Relaxed surfaces of Hf8C2N3 (C2/m)

Miller indices refer to the conventional cell with roughly a = 10.6 Å, b = 6.5 Å, c = 5.6 Å, beta = 91.2°. A slab's termination, or an adsorbate's site, needn't be the most stable one. Unless it was free, the lattice is the bulk crystal's, which may come from another functional.

A (310) slab with S added as an adsorbate (C12Hf48N18S), relaxed in RPBE with the first 40 atoms held:
79
Lattice="-11.212 0 0 5.5041 -11.1508 0 0 0 25.1885" pbc="T T F"
Hf -4.568 -10.279 6.496
Hf 1.038 -10.279 6.496
Hf -7.479 -0.543 7.221
Hf -1.873 -0.543 7.221
N -2.814 -9.623 7.452
N 2.792 -9.623 7.452
Hf -4.656 -1.994 7.833
Hf 0.95 -1.994 7.833
Hf -3.857 -7.622 7.944
Hf 1.749 -7.622 7.944
N -11.162 -0.024 8.125
N -5.556 -0.024 8.125
Hf -6.535 -9.075 8.645
Hf -0.929 -9.075 8.645
Hf -7.536 -3.444 8.661
Hf -1.93 -3.444 8.661
C -5.739 -6.969 8.791
C -0.133 -6.969 8.791
N -8.385 -1.44 9.01
N -2.779 -1.44 9.01
Hf -3.843 -10.513 9.401
Hf 1.763 -10.513 9.401
Hf -4.674 -4.999 9.467
Hf 0.933 -4.999 9.467
C -5.61 -2.959 9.607
C -0.004 -2.959 9.607
Hf -7.465 -6.362 10.199
Hf -1.859 -6.362 10.199
Hf -6.471 -0.807 10.158
Hf -0.865 -0.807 10.158
C -5.653 -9.872 10.593
C -0.047 -9.872 10.593
N -8.401 -4.316 10.552
N -2.795 -4.316 10.552
Hf -9.375 -2.274 10.878
Hf -3.769 -2.274 10.878
Hf -4.704 -7.818 10.98
Hf 0.902 -7.818 10.98
N -5.606 -5.734 11.344
N 0 -5.734 11.344
Hf -6.506 -3.658 11.713
Hf -0.904 -3.646 11.711
Hf -1.839 -9.203 11.807
Hf 3.767 -9.186 11.831
N -2.809 -7.161 12.133
C -5.562 -1.6 12.099
C 0.046 -1.596 12.098
N 2.793 -7.14 12.179
Hf -4.746 -10.661 12.541
Hf 0.864 -10.662 12.533
Hf -3.747 -5.112 12.494
Hf 1.85 -5.089 12.456
C -5.602 -8.509 13.085
C -0.026 -8.517 13.071
Hf -6.527 -6.473 13.236
Hf -0.931 -6.469 13.219
Hf -7.375 -0.97 13.298
Hf -1.744 -0.942 13.298
N -2.832 -10.041 13.673
N 2.792 -9.994 13.714
C -5.461 -4.479 13.879
C 0.154 -4.511 13.909
Hf -3.659 -8.032 14.026
Hf -4.669 -2.397 14.038
Hf 0.944 -2.405 14.047
Hf 1.89 -8.035 14.062
N -5.56 -0.311 14.567
N 0.058 -0.293 14.573
Hf -1.74 -3.846 14.749
Hf -7.333 -3.91 14.795
Hf -0.95 -9.488 14.855
Hf -6.533 -9.394 14.903
N -8.373 -1.872 15.24
N -2.778 -1.847 15.246
Hf 1.862 -10.952 15.458
Hf -3.737 -10.928 15.468
S -7.492 -6.933 15.61
Hf -6.641 -1.204 16.205
Hf -1.02 -1.166 16.191
